Relaxed structures from a DFT study of Sc on Zn's site at the prismatic stacking fault on (11-20) in ZnO (P63mc)

They can include metastable forms and reference structures, such as a clean host or a free molecule. Learned potentials proposed many of the starting structures, and made any amorphous part.

A guest at one site (O120ScZn119, charge +1), relaxed in r2SCAN:
240
Lattice="10.4233 0 0 0 11.2085 0 -2.6058 0 24.4823" pbc="T T T"
Zn 0.022 0.934 0.692
O 3.256 0.932 0.689
Zn 5.233 0.934 0.691
O 8.468 0.933 0.695
O 0.65 4.672 0.695
Zn 2.628 4.671 0.69
O 5.862 4.673 0.694
Zn 7.84 4.672 0.694
Zn 0.022 6.539 0.693
O 3.256 6.538 0.691
Zn 5.234 6.54 0.691
O 8.468 6.538 0.695
O 0.65 10.276 0.695
Zn 2.628 10.274 0.689
O 5.862 10.276 0.693
Zn 7.84 10.275 0.693
O 0.647 1.869 2.313
Zn 2.624 1.868 2.299
O 5.86 1.87 2.309
Zn 7.838 1.869 2.307
Zn 0.019 3.736 2.307
O 3.253 3.734 2.308
Zn 5.231 3.736 2.305
O 8.465 3.736 2.313
O 0.647 7.473 2.314
Zn 2.625 7.471 2.304
O 5.86 7.473 2.311
Zn 7.837 7.472 2.307
Zn 0.02 9.34 2.307
O 3.254 9.338 2.307
Zn 5.231 9.339 2.304
O 8.465 9.34 2.313
Zn 0.014 0.931 3.919
O 3.249 0.93 3.92
Zn 5.227 0.931 3.913
O 8.46 0.933 3.93
O 0.643 4.669 3.932
Zn 2.62 4.67 3.916
O 5.855 4.67 3.928
Zn 7.832 4.671 3.921
Zn 0.015 6.536 3.922
O 3.249 6.536 3.927
Zn 5.227 6.536 3.919
O 8.461 6.538 3.931
O 0.642 10.272 3.934
Zn 2.62 10.272 3.914
O 5.855 10.273 3.928
Zn 7.833 10.275 3.921
Zn 2.611 1.87 5.518
O 5.848 1.864 5.539
Zn 7.826 1.872 5.533
Zn 0.007 3.733 5.537
O 3.242 3.734 5.543
Zn 5.221 3.732 5.532
O 8.453 3.738 5.549
Zn 2.613 7.47 5.532
O 5.849 7.468 5.547
Zn 7.827 7.474 5.537
Zn 0.007 9.333 5.538
O 3.243 9.337 5.541
Zn 5.221 9.333 5.53
O 0.635 1.864 5.55
O 0.636 7.468 5.553
O 8.453 9.342 5.55
Zn -0.006 0.92 7.143
O 3.231 0.929 7.146
Zn 5.208 0.918 7.128
Zn 2.604 4.68 7.137
Zn 7.818 4.682 7.148
Zn 5.213 6.523 7.144
Zn 2.598 10.275 7.132
Zn 7.815 10.283 7.146
O 8.444 0.939 7.165
O 0.629 4.659 7.168
O 5.842 4.66 7.16
Zn 0 6.525 7.152
O 3.237 6.542 7.161
O 8.448 6.546 7.166
O 0.625 10.263 7.175
O 5.838 10.263 7.163
Zn 2.592 1.892 8.721
O 0.621 1.849 8.787
O 5.836 1.861 8.754
Zn 7.813 1.887 8.766
Zn -0.003 3.728 8.782
O 3.235 3.742 8.768
Zn 5.212 3.734 8.776
O 8.447 3.746 8.778
O 0.63 7.463 8.786
Zn 2.605 7.455 8.778
O 5.843 7.454 8.777
Zn 7.82 7.472 8.783
Zn -0.012 9.32 8.778
O 3.237 9.333 8.766
Zn 5.218 9.312 8.762
O 8.438 9.351 8.785
Zn -0.052 0.949 10.349
O 3.246 1.007 10.346
Zn 5.253 0.955 10.328
Zn 2.596 10.196 10.324
O 8.418 0.997 10.394
O 0.646 4.599 10.39
Zn 2.612 4.644 10.354
O 5.857 4.598 10.386
Zn 7.829 4.635 10.374
Zn 0.007 6.561 10.375
O 3.255 6.591 10.391
Zn 5.229 6.56 10.37
O 8.462 6.598 10.389
O 0.635 10.224 10.397
O 5.825 10.209 10.386
Zn 7.806 10.231 10.369
O 0.655 1.012 12.248
Sc 2.637 0.985 12.245
O 5.759 0.999 12.249
O 3.241 4.556 12.238
O 8.462 4.607 12.248
O 0.646 6.596 12.249
O 5.85 6.593 12.247
Zn -0.048 10.199 12.242
O 8.419 10.224 12.25
Zn 7.759 0.971 12.256
Zn 0.005 4.64 12.258
Zn 5.218 4.632 12.251
Zn 2.613 6.544 12.254
Zn 7.822 6.567 12.255
Zn 5.238 10.211 12.251
O 3.207 10.255 12.256
O 8.404 1.853 13.845
Zn -0.013 7.476 13.844
O 3.227 7.456 13.844
Zn 5.209 7.465 13.849
O 0.613 9.359 13.839
Zn -0.058 1.891 13.87
O 3.244 1.89 13.911
Zn 5.247 1.907 13.902
O 0.62 3.737 13.857
Zn 7.812 3.745 13.85
Zn 2.592 3.782 13.893
O 5.835 3.765 13.864
O 8.435 7.465 13.852
Zn 2.583 9.298 13.876
O 5.81 9.349 13.855
Zn 7.794 9.323 13.859
O 0.613 0.945 15.457
Zn 2.584 0.929 15.543
O 5.829 0.938 15.489
Zn 7.806 0.919 15.496
Zn -0.011 4.689 15.487
O 3.232 4.684 15.492
Zn 5.211 4.695 15.499
O 8.439 4.665 15.471
Zn 2.593 6.546 15.493
Zn 7.811 6.532 15.485
O 0.62 6.553 15.464
O 5.835 6.557 15.475
Zn -0.02 10.283 15.481
O 3.214 10.277 15.458
Zn 5.194 10.283 15.491
O 8.43 10.264 15.464
Zn -0.002 1.877 17.102
O 3.235 1.878 17.109
Zn 5.215 1.879 17.119
O 8.445 1.867 17.085
O 0.629 3.742 17.083
Zn 2.605 3.745 17.117
O 5.841 3.743 17.091
Zn 7.819 3.737 17.102
Zn -0.002 7.481 17.098
O 3.234 7.483 17.087
Zn 5.213 7.482 17.105
O 8.445 7.473 17.085
Zn 2.603 9.345 17.105
Zn 7.814 9.338 17.101
O 0.626 9.35 17.077
O 5.836 9.35 17.087
O 0.635 0.938 18.701
Zn 2.611 0.937 18.736
O 5.85 0.937 18.714
Zn 7.827 0.935 18.719
O -1.969 4.672 18.705
Zn 0.008 4.677 18.716
O 3.244 4.68 18.714
Zn 5.222 4.678 18.723
O 0.637 6.544 18.7
Zn 2.614 6.546 18.718
O 5.849 6.544 18.707
Zn 7.827 6.54 18.716
O -1.971 10.276 18.703
Zn 0.006 10.278 18.713
O 3.242 10.281 18.704
Zn 5.22 10.28 18.721
O -1.962 1.872 20.323
Zn 0.014 1.872 20.331
O 3.25 1.876 20.332
Zn 5.228 1.873 20.34
O 0.643 3.739 20.32
Zn 2.621 3.743 20.337
O 5.856 3.739 20.326
Zn 7.834 3.739 20.333
O -1.962 7.475 20.322
Zn 0.015 7.476 20.329
O 3.249 7.479 20.324
Zn 5.227 7.476 20.334
O 0.643 9.343 20.318
Zn 2.62 9.344 20.332
O 5.855 9.343 20.324
Zn 7.833 9.342 20.331
O 0.647 0.935 21.937
O 5.861 0.935 21.945
Zn 7.838 0.936 21.947
O -1.957 4.674 21.942
Zn 0.02 4.673 21.945
O 3.255 4.677 21.945
Zn 5.232 4.674 21.949
O 0.648 6.54 21.937
Zn 2.626 6.543 21.946
O 5.86 6.54 21.942
Zn 7.838 6.541 21.946
O -1.958 10.277 21.94
Zn 0.02 10.276 21.943
O 3.254 10.279 21.94
Zn 5.232 10.277 21.948
Zn 2.625 0.936 21.951
O -1.956 1.871 23.559
Zn 0.022 1.87 23.557
O 3.257 1.872 23.561
Zn 5.234 1.87 23.563
O 0.65 3.736 23.556
Zn 2.628 3.739 23.562
O 5.862 3.737 23.56
Zn 7.84 3.738 23.561
O -1.956 7.475 23.559
Zn 0.022 7.473 23.558
O 3.256 7.476 23.559
Zn 5.234 7.474 23.562
O 0.65 9.34 23.555
Zn 2.628 9.342 23.559
O 5.862 9.341 23.559
Zn 7.84 9.342 23.56

A guest at one site (O120ScZn119, charge +1), relaxed in r2SCAN:
240
Lattice="10.4233 0 0 0 11.2085 0 -2.6058 0 24.4823" pbc="T T T"
Zn 0.023 0.936 0.696
O 3.256 0.935 0.691
Zn 5.234 0.936 0.695
O 8.468 0.935 0.695
O 0.651 4.673 0.694
Zn 2.628 4.672 0.693
O 5.862 4.674 0.695
Zn 7.84 4.672 0.698
Zn 0.023 6.54 0.696
O 3.256 6.538 0.691
Zn 5.234 6.541 0.696
O 8.468 6.539 0.695
O 0.651 10.277 0.693
Zn 2.628 10.276 0.693
O 5.862 10.278 0.693
Zn 7.84 10.276 0.697
O 0.651 1.87 2.312
Zn 2.628 1.869 2.309
O 5.862 1.87 2.311
Zn 7.84 1.87 2.311
Zn 0.023 3.737 2.311
O 3.256 3.736 2.308
Zn 5.234 3.737 2.31
O 8.468 3.736 2.313
O 0.65 7.474 2.312
Zn 2.628 7.474 2.307
O 5.862 7.475 2.31
Zn 7.84 7.474 2.311
Zn 0.023 9.342 2.31
O 3.256 9.341 2.308
Zn 5.234 9.342 2.308
O 8.468 9.341 2.312
Zn 0.02 0.934 3.925
O 3.254 0.935 3.928
Zn 5.232 0.934 3.922
O 8.466 0.935 3.93
O 0.647 4.671 3.931
Zn 2.625 4.672 3.92
O 5.86 4.672 3.928
Zn 7.838 4.673 3.924
Zn 0.02 6.539 3.924
O 3.254 6.539 3.926
Zn 5.232 6.538 3.921
O 8.466 6.54 3.93
O 0.648 10.275 3.93
Zn 2.625 10.276 3.92
O 5.86 10.276 3.927
Zn 7.838 10.277 3.924
O 0.643 1.867 5.55
Zn 2.621 1.871 5.538
O 5.855 1.867 5.546
Zn 7.833 1.872 5.54
Zn 0.015 3.733 5.54
O 3.249 3.737 5.542
Zn 5.227 3.732 5.534
O 8.461 3.739 5.548
O 0.643 7.471 5.549
Zn 2.621 7.476 5.533
O 5.855 7.471 5.545
Zn 7.833 7.477 5.539
Zn 0.016 9.338 5.539
O 3.249 9.343 5.544
Zn 5.228 9.338 5.535
O 8.462 9.343 5.548
Zn 5.219 0.925 7.147
Zn 2.61 4.676 7.139
Zn 7.824 4.68 7.148
Zn 0.005 6.527 7.148
Zn 5.219 6.525 7.142
Zn 2.613 10.291 7.14
Zn 7.827 10.288 7.148
Zn 0.008 0.926 7.152
O 3.243 0.945 7.167
O 8.456 0.944 7.167
O 0.636 4.663 7.169
O 5.848 4.662 7.162
O 3.243 6.54 7.159
O 8.454 6.545 7.165
O 0.638 10.269 7.166
O 5.852 10.271 7.159
O 0.639 1.859 8.782
Zn 2.614 1.874 8.785
O 5.849 1.858 8.778
Zn 7.826 1.876 8.782
Zn 0.005 3.723 8.78
O 3.242 3.745 8.774
Zn 5.218 3.72 8.769
O 8.453 3.746 8.778
O 0.637 7.465 8.778
Zn 2.61 7.49 8.756
O 5.85 7.465 8.768
Zn 7.827 7.485 8.776
Zn 0.008 9.336 8.78
O 3.25 9.347 8.762
Zn 5.226 9.334 8.768
O 8.458 9.349 8.776
Zn 2.606 4.679 10.323
Zn 0.017 0.963 10.369
O 3.258 0.982 10.388
Zn 5.228 0.953 10.358
O 8.472 0.994 10.387
O 0.644 4.61 10.393
O 5.854 4.621 10.371
Zn 7.826 4.646 10.356
Zn 0.009 6.578 10.362
O 3.252 6.612 10.378
Zn 5.231 6.586 10.356
O 8.464 6.599 10.388
O 0.656 10.214 10.39
Zn 2.626 10.227 10.35
O 5.867 10.206 10.38
Zn 7.839 10.24 10.366
Zn 2.608 0.893 12.24
O 5.852 0.981 12.241
Zn 7.824 0.961 12.241
O 3.247 4.607 12.228
Zn 5.262 4.649 12.225
Zn -0.052 4.653 12.233
O 5.843 6.602 12.242
Zn 7.818 6.591 12.244
Zn 2.6 6.65 12.208
Zn 0.007 10.231 12.246
O 3.254 10.178 12.239
Zn 5.231 10.217 12.237
O 8.463 10.214 12.249
O 0.648 1.004 12.257
O 8.421 4.606 12.256
O 0.637 6.59 12.252
Zn -0.063 1.845 13.84
Zn 5.245 1.826 13.847
O 0.614 3.748 13.848
Sc 2.616 3.718 13.846
Zn 7.755 3.726 13.845
Zn -0.018 7.488 13.842
Zn 5.201 7.485 13.841
Zn 2.596 9.321 13.844
Zn 7.808 9.335 13.842
O 3.226 1.822 13.855
O 8.402 1.865 13.858
O 5.751 3.74 13.862
O 3.219 7.441 13.851
O 8.432 7.462 13.853
O 5.83 9.348 13.855
O 0.623 9.35 13.855
Zn 2.577 0.873 15.514
O 5.818 0.933 15.484
Zn 7.797 0.914 15.492
O 0.609 0.951 15.46
Zn -0.073 4.696 15.501
O 3.217 4.675 15.49
Zn 5.232 4.703 15.519
O 8.392 4.658 15.462
O 0.606 6.538 15.464
Zn 7.795 6.544 15.478
Zn 2.575 6.574 15.501
O 5.816 6.559 15.472
O 3.223 10.246 15.469
Zn -0.02 10.281 15.476
Zn 5.202 10.268 15.483
O 8.43 10.265 15.468
Zn -0.016 1.87 17.099
O 3.215 1.871 17.075
Zn 5.198 1.866 17.108
O 8.432 1.865 17.086
O 0.613 3.744 17.071
O 5.82 3.736 17.1
Zn 7.801 3.727 17.11
Zn -0.013 7.481 17.098
O 3.227 7.47 17.097
Zn 5.207 7.484 17.111
O 8.435 7.467 17.084
O 0.619 9.346 17.081
Zn 2.595 9.337 17.111
O 5.834 9.345 17.092
Zn 7.812 9.338 17.099
Zn 2.583 3.731 17.152
O 0.628 0.939 18.699
Zn 2.604 0.934 18.723
O 5.836 0.938 18.709
Zn 7.815 0.931 18.721
O -1.981 4.669 18.703
Zn -0.006 4.675 18.719
O 3.233 4.676 18.718
Zn 5.213 4.677 18.736
O 0.625 6.54 18.699
Zn 2.601 6.544 18.731
O 5.839 6.54 18.708
Zn 7.817 6.539 18.718
O -1.978 10.275 18.703
Zn -0.001 10.278 18.715
O 3.235 10.28 18.705
Zn 5.214 10.277 18.722
O -1.971 1.869 20.321
Zn 0.006 1.869 20.332
O 3.241 1.873 20.321
Zn 5.22 1.87 20.34
O 0.634 3.737 20.317
Zn 2.611 3.737 20.35
O 5.848 3.736 20.33
Zn 7.826 3.736 20.337
O -1.97 7.474 20.321
Zn 0.007 7.476 20.332
O 3.243 7.478 20.326
Zn 5.221 7.477 20.339
O 0.637 9.343 20.318
Zn 2.614 9.345 20.336
O 5.849 9.342 20.324
Zn 7.826 9.341 20.334
O 0.643 0.935 21.937
O 5.855 0.935 21.943
Zn 7.833 0.935 21.95
O -1.963 4.673 21.94
Zn 0.014 4.673 21.948
O 3.25 4.676 21.945
O 0.643 6.539 21.936
O 5.855 6.54 21.942
Zn 7.833 6.54 21.949
O -1.962 10.277 21.939
Zn 0.015 10.276 21.946
O 3.25 10.279 21.94
Zn 2.621 0.936 21.95
Zn 5.228 4.674 21.956
Zn 2.62 6.543 21.953
Zn 5.227 10.276 21.952
O -1.958 1.871 23.558
Zn 0.02 1.869 23.562
O 3.254 1.872 23.557
Zn 5.232 1.87 23.566
O 0.648 3.737 23.555
Zn 2.625 3.738 23.568
O 5.86 3.736 23.562
Zn 7.838 3.738 23.565
O -1.958 7.475 23.558
Zn 0.02 7.474 23.561
O 3.254 7.477 23.559
Zn 5.232 7.475 23.566
O 0.648 9.341 23.555
Zn 2.626 9.344 23.564
O 5.86 9.341 23.559
Zn 7.838 9.342 23.563

A guest at one site (O120ScZn119, charge +1), relaxed in r2SCAN:
240
Lattice="10.4233 0 0 0 11.2085 0 -2.6058 0 24.4823" pbc="T T T"
Zn 0.017 0.935 0.7
O 3.25 0.934 0.69
Zn 5.228 0.936 0.703
O 8.463 0.934 0.697
O 0.645 4.673 0.693
Zn 2.623 4.672 0.697
O 5.857 4.675 0.695
Zn 7.835 4.672 0.702
Zn 0.017 6.54 0.699
O 3.251 6.539 0.69
Zn 5.228 6.541 0.699
O 8.463 6.539 0.694
O 0.645 10.276 0.693
Zn 2.622 10.275 0.697
O 5.857 10.278 0.692
Zn 7.835 10.276 0.701
O 0.647 1.87 2.311
Zn 2.625 1.869 2.311
O 5.86 1.871 2.312
Zn 7.837 1.87 2.316
Zn 0.02 3.737 2.314
O 3.253 3.736 2.308
Zn 5.231 3.738 2.314
O 8.465 3.737 2.312
O 0.648 7.474 2.311
Zn 2.625 7.473 2.311
O 5.859 7.475 2.311
Zn 7.837 7.474 2.314
Zn 0.02 9.341 2.313
O 3.253 9.341 2.308
Zn 5.231 9.342 2.312
O 8.465 9.341 2.312
Zn 0.02 0.934 3.927
O 3.254 0.934 3.925
Zn 5.231 0.933 3.926
O 8.466 0.935 3.93
O 0.648 4.671 3.93
Zn 2.625 4.672 3.924
O 5.86 4.672 3.929
Zn 7.838 4.673 3.928
Zn 0.02 6.538 3.927
O 3.254 6.539 3.926
Zn 5.232 6.538 3.926
O 8.466 6.539 3.93
O 0.648 10.275 3.93
Zn 2.625 10.276 3.925
O 5.86 10.275 3.928
Zn 7.838 10.276 3.928
O 0.646 1.866 5.548
Zn 2.624 1.872 5.537
O 5.859 1.867 5.545
Zn 7.836 1.872 5.543
Zn 0.018 3.734 5.543
O 3.252 3.738 5.543
Zn 5.23 3.733 5.54
O 8.464 3.739 5.548
O 0.647 7.471 5.548
Zn 2.624 7.476 5.539
O 5.859 7.471 5.545
Zn 7.836 7.476 5.543
Zn 0.019 9.338 5.543
O 3.252 9.343 5.546
Zn 5.23 9.337 5.54
O 8.464 9.343 5.548
Zn 5.225 0.923 7.146
Zn 2.619 4.682 7.146
Zn 5.226 6.527 7.148
Zn 2.619 10.284 7.149
Zn 0.013 0.924 7.152
O 3.249 0.939 7.158
O 8.462 0.941 7.165
O 0.644 4.663 7.166
O 5.856 4.663 7.162
Zn 7.832 4.682 7.152
Zn 0.014 6.528 7.153
O 3.25 6.545 7.161
O 8.462 6.546 7.165
O 0.643 10.267 7.168
O 5.856 10.268 7.163
Zn 7.831 10.285 7.153
O 0.646 1.858 8.781
Zn 2.62 1.881 8.766
O 5.861 1.86 8.77
Zn 7.836 1.88 8.778
Zn 0.018 3.727 8.782
O 3.255 3.744 8.769
Zn 5.231 3.727 8.777
O 8.467 3.745 8.776
O 0.649 7.464 8.778
Zn 2.623 7.481 8.775
O 5.863 7.463 8.772
Zn 7.838 7.481 8.781
Zn 0.018 9.33 8.783
O 3.254 9.348 8.775
Zn 5.23 9.327 8.775
O 8.466 9.349 8.778
Zn 0.019 0.961 10.364
O 3.272 0.991 10.367
Zn 5.244 0.959 10.35
O 8.476 0.993 10.385
O 0.665 4.609 10.388
Zn 2.633 4.642 10.352
O 5.878 4.61 10.379
Zn 7.848 4.64 10.365
Zn 0.03 6.57 10.367
O 3.273 6.599 10.379
Zn 5.244 6.571 10.36
O 8.484 6.598 10.386
O 0.665 10.216 10.39
Zn 2.635 10.236 10.362
O 5.87 10.21 10.384
Zn 7.842 10.238 10.365
Zn 2.608 0.985 12.193
O 5.858 0.988 12.239
Zn 7.83 0.964 12.239
Zn 0.016 4.64 12.245
O 3.268 4.607 12.233
Zn 5.239 4.642 12.235
O 8.473 4.607 12.249
Zn 2.627 6.57 12.232
O 5.871 6.599 12.241
Zn 7.842 6.574 12.243
Zn 0.013 10.232 12.242
Zn 5.223 10.234 12.237
O 8.469 10.217 12.249
O 0.647 0.996 12.26
O 0.659 6.598 12.251
O 3.248 10.235 12.26
Zn -0.061 1.893 13.811
O 3.224 1.872 13.831
Zn 5.241 1.901 13.801
Zn 7.809 3.744 13.838
Zn 2.587 3.779 13.814
Zn -0.007 7.475 13.837
Zn 5.214 7.464 13.831
Zn 2.589 9.282 13.799
O 5.827 9.342 13.845
Zn 7.806 9.322 13.824
O 8.405 1.854 13.867
O 0.618 3.737 13.861
O 5.83 3.758 13.857
O 3.234 7.443 13.854
O 8.442 7.463 13.857
O 0.621 9.357 13.864
O 0.617 0.941 15.469
Sc 2.614 0.922 15.471
O 5.735 0.942 15.47
Zn 7.74 0.923 15.473
O 3.211 4.642 15.472
Zn -0.024 4.687 15.474
Zn 5.192 4.687 15.475
O 8.427 4.662 15.471
O 0.614 6.546 15.469
Zn 2.587 6.518 15.472
O 5.823 6.547 15.47
Zn 7.8 6.53 15.473
O 3.212 10.237 15.469
Zn 5.232 10.238 15.471
Zn -0.074 10.256 15.47
O 8.391 10.275 15.468
Zn -0.071 1.886 17.115
O 3.212 1.874 17.109
Zn 5.233 1.893 17.132
O 8.391 1.858 17.077
O 0.606 3.729 17.082
Zn 7.797 3.747 17.094
Zn 2.577 3.78 17.121
O 5.816 3.752 17.09
O 3.222 7.449 17.085
Zn -0.018 7.471 17.091
Zn 5.203 7.461 17.098
O 8.43 7.469 17.084
Zn 2.578 9.286 17.122
O 5.815 9.338 17.095
Zn 7.797 9.329 17.103
O 0.607 9.353 17.075
O 0.61 0.939 18.691
O 5.819 0.932 18.718
Zn 7.8 0.926 18.727
O -1.989 4.667 18.704
Zn -0.014 4.676 18.717
O 3.227 4.671 18.72
Zn 5.208 4.68 18.73
O 0.619 6.541 18.7
Zn 2.595 6.537 18.729
O 5.834 6.542 18.711
Zn 7.812 6.538 18.717
Zn -0.018 10.273 18.716
O 3.213 10.277 18.692
Zn 5.196 10.27 18.723
O 8.431 10.272 18.703
Zn 2.58 0.927 18.773
O -1.983 1.868 20.32
Zn -0.008 1.872 20.337
O 3.232 1.874 20.336
O 0.624 3.736 20.318
O 5.838 3.737 20.327
Zn 7.816 3.738 20.337
O -1.979 7.473 20.321
Zn -0.002 7.474 20.333
O 3.234 7.478 20.323
Zn 5.213 7.475 20.34
O 0.627 9.344 20.315
Zn 2.603 9.341 20.339
O 5.835 9.344 20.324
Zn 7.813 9.338 20.337
Zn 5.212 1.873 20.353
Zn 2.599 3.742 20.351
O 0.632 0.934 21.935
O 5.846 0.934 21.948
O -1.972 4.672 21.94
O 3.241 4.676 21.946
O 0.635 6.54 21.936
O 5.847 6.54 21.942
O -1.973 10.276 21.938
Zn 0.004 10.274 21.949
O 3.239 10.279 21.937
Zn 2.609 0.935 21.967
Zn 7.824 0.934 21.954
Zn 0.005 4.673 21.95
Zn 5.219 4.674 21.957
Zn 2.612 6.543 21.954
Zn 7.825 6.54 21.951
Zn 5.218 10.276 21.956
O -1.965 1.87 23.558
Zn 0.012 1.87 23.565
O 3.247 1.874 23.563
Zn 5.225 1.871 23.574
O 0.64 3.737 23.554
Zn 2.618 3.74 23.572
O 5.853 3.737 23.561
Zn 7.83 3.738 23.567
O -1.965 7.475 23.557
Zn 0.012 7.474 23.564
O 3.247 7.477 23.558
Zn 5.225 7.474 23.569
O 0.641 9.341 23.554
Zn 2.618 9.343 23.567
O 5.852 9.341 23.56
Zn 7.83 9.341 23.567

A guest at one site (O120ScZn119, charge +1), relaxed in r2SCAN:
240
Lattice="10.4233 0 0 0 11.2085 0 -2.6058 0 24.4823" pbc="T T T"
Zn -0.003 0.932 0.675
O 3.229 0.935 0.691
Zn 5.207 0.93 0.679
O 8.444 0.935 0.699
O 0.626 4.674 0.679
Zn 2.606 4.673 0.664
O 5.834 4.668 0.696
Zn 7.809 4.671 0.679
Zn -0.007 6.542 0.665
O 3.232 6.537 0.689
Zn 5.21 6.538 0.68
O 8.441 6.536 0.698
O 0.628 10.278 0.692
Zn 2.607 10.274 0.676
O 5.838 10.274 0.695
Zn 7.815 10.274 0.683
Zn -0.026 3.728 2.243
O 0.606 1.869 2.323
Zn 2.589 1.861 2.292
O 5.824 1.865 2.313
Zn 7.799 1.863 2.299
O 3.212 3.731 2.299
Zn 5.193 3.727 2.289
O 8.427 3.738 2.325
O 0.62 7.47 2.297
Zn 2.6 7.479 2.287
O 5.828 7.468 2.313
Zn 7.803 7.475 2.299
Zn -0.012 9.337 2.286
O 3.227 9.341 2.305
Zn 5.205 9.339 2.299
O 8.435 9.34 2.315
Zn -0.03 0.878 3.892
O 3.207 0.926 3.919
Zn 5.189 0.921 3.912
O 8.423 0.941 3.938
O 0.605 4.675 3.907
Zn 2.626 4.691 3.885
O 5.783 4.66 3.938
Zn 7.744 4.684 3.9
O 3.208 6.55 3.926
Zn 5.189 6.549 3.923
O 8.422 6.528 3.933
Zn -0.031 6.581 3.896
O 0.614 10.248 3.929
Zn 2.595 10.258 3.918
O 5.822 10.27 3.931
Zn 7.797 10.268 3.924
O 0.604 1.83 5.548
Zn 2.625 1.823 5.546
Zn 7.743 1.84 5.547
O 5.782 1.87 5.548
Sc 0.005 3.726 5.547
O 3.126 3.738 5.548
Zn 5.134 3.73 5.547
O 8.429 3.738 5.549
O 0.601 7.444 5.548
Zn 2.585 7.479 5.547
O 5.818 7.465 5.548
Zn 7.792 7.479 5.547
Zn -0.02 9.322 5.546
O 3.213 9.341 5.548
Zn 5.193 9.336 5.547
O 8.428 9.341 5.548
Zn -0.03 0.868 7.197
O 3.21 0.932 7.173
Zn 5.189 0.912 7.178
O 8.425 0.947 7.155
O 0.606 4.67 7.187
Zn 2.624 4.7 7.205
O 5.785 4.655 7.156
Zn 7.744 4.694 7.19
Zn 5.189 6.541 7.168
O 8.424 6.534 7.161
Zn -0.031 6.573 7.195
O 3.21 6.556 7.168
O 0.616 10.241 7.164
Zn 2.595 10.266 7.172
O 5.824 10.263 7.163
Zn 7.797 10.277 7.166
O 0.62 1.86 8.764
Zn 2.6 1.868 8.809
O 5.837 1.857 8.775
Zn 7.809 1.871 8.804
O 3.226 3.738 8.788
Zn 5.204 3.719 8.814
O 8.439 3.746 8.765
O 0.634 7.463 8.792
Zn 2.612 7.487 8.817
O 5.841 7.46 8.777
Zn 7.813 7.484 8.805
Zn -0.001 9.33 8.817
O 3.24 9.349 8.784
Zn 5.216 9.331 8.804
O 8.448 9.349 8.775
Zn -0.018 3.717 8.859
Zn 0.027 0.968 10.392
O 3.267 0.995 10.388
Zn 5.237 0.967 10.392
O 8.483 0.995 10.381
O 0.666 4.615 10.398
Zn 2.637 4.633 10.405
O 5.872 4.611 10.384
Zn 7.839 4.635 10.391
Zn 0.025 6.579 10.406
O 3.269 6.592 10.39
Zn 5.239 6.575 10.392
O 8.48 6.593 10.381
O 0.666 10.221 10.386
Zn 2.637 10.24 10.394
O 5.876 10.216 10.385
Zn 7.844 10.239 10.389
O 0.672 0.999 12.248
O 5.884 0.996 12.248
O 8.488 4.609 12.246
O 5.884 6.598 12.249
O 8.491 10.216 12.246
Zn 2.643 0.967 12.271
Zn 7.854 0.966 12.265
Zn 0.034 4.644 12.281
O 3.279 4.611 12.258
Zn 5.249 4.64 12.27
O 0.673 6.6 12.256
Zn 2.645 6.572 12.273
Zn 7.853 6.57 12.266
Zn 0.038 10.247 12.269
O 3.279 10.217 12.252
Zn 5.249 10.243 12.267
Zn 7.844 9.332 13.848
Zn 0.025 1.879 13.852
O 3.262 1.86 13.86
Zn 5.238 1.878 13.851
O 8.473 1.86 13.855
O 0.656 3.745 13.863
Zn 2.632 3.725 13.857
O 5.868 3.745 13.859
Zn 7.842 3.726 13.85
Zn 0.025 7.487 13.856
O 3.263 7.466 13.861
Zn 5.238 7.484 13.851
O 8.473 7.465 13.855
Zn 2.632 9.332 13.853
O 5.868 9.35 13.858
O 0.656 9.352 13.858
O 0.65 0.942 15.469
Zn 2.626 0.924 15.481
O 5.862 0.942 15.47
Zn 7.837 0.924 15.478
Zn 0.019 4.683 15.483
O 3.256 4.665 15.473
Zn 5.232 4.682 15.48
O 8.467 4.665 15.467
O 0.65 6.547 15.471
Zn 2.626 6.529 15.481
O 5.862 6.546 15.47
Zn 7.837 6.529 15.477
Zn 0.02 10.287 15.48
O 3.257 10.268 15.471
Zn 5.232 10.286 15.479
O 8.468 10.268 15.468
Zn 0.023 1.872 17.088
O 3.257 1.867 17.088
Zn 5.235 1.872 17.089
O 8.468 1.867 17.085
O 0.652 3.739 17.087
Zn 2.629 3.733 17.091
O 5.863 3.739 17.088
Zn 7.84 3.734 17.086
Zn 0.023 7.477 17.09
O 3.257 7.471 17.088
Zn 5.235 7.477 17.089
O 8.469 7.472 17.084
O 0.651 9.344 17.086
Zn 2.629 9.338 17.09
O 5.863 9.343 17.087
Zn 7.84 9.339 17.087
O 0.651 0.935 18.704
Zn 2.628 0.933 18.704
O 5.862 0.935 18.706
Zn 7.84 0.934 18.702
O -1.955 4.672 18.702
Zn 0.022 4.673 18.702
O 3.257 4.671 18.707
Zn 5.234 4.672 18.704
O 0.651 6.539 18.704
Zn 2.629 6.538 18.704
O 5.862 6.539 18.706
Zn 7.839 6.539 18.701
O -1.955 10.276 18.703
Zn 0.022 10.277 18.703
O 3.257 10.275 18.706
Zn 5.234 10.276 18.704
O -1.958 1.87 20.322
Zn 0.02 1.869 20.315
O 3.254 1.869 20.324
Zn 5.231 1.868 20.318
O 0.648 3.735 20.32
Zn 2.626 3.736 20.317
O 5.859 3.736 20.325
Zn 7.836 3.736 20.311
O -1.958 7.475 20.319
Zn 0.02 7.474 20.315
O 3.254 7.474 20.324
Zn 5.231 7.473 20.318
O 0.648 9.34 20.321
Zn 2.626 9.341 20.318
O 5.859 9.34 20.324
Zn 7.837 9.342 20.315
O 0.642 0.933 21.938
Zn 2.62 0.933 21.932
O 5.854 0.934 21.943
Zn 7.831 0.935 21.93
O -1.963 4.674 21.934
Zn 0.015 4.672 21.925
O 3.248 4.671 21.942
Zn 5.225 4.671 21.932
O 0.643 6.538 21.938
Zn 2.621 6.539 21.932
O 5.854 6.538 21.943
Zn 7.831 6.541 21.926
O -1.963 10.277 21.939
Zn 0.015 10.275 21.929
O 3.249 10.275 21.942
Zn 5.226 10.274 21.933
Zn 0.007 1.868 23.542
Zn 5.217 1.866 23.548
Zn 2.613 3.734 23.544
Zn 7.821 3.735 23.53
Zn 0.008 7.474 23.542
Zn 5.218 7.474 23.548
Zn 2.614 9.34 23.547
Zn 7.824 9.343 23.543
O -1.972 1.871 23.56
O 3.24 1.868 23.56
O 0.635 3.734 23.551
O 5.845 3.735 23.563
O -1.97 7.477 23.552
O 3.241 7.472 23.56
O 0.636 9.34 23.556
O 5.847 9.34 23.562
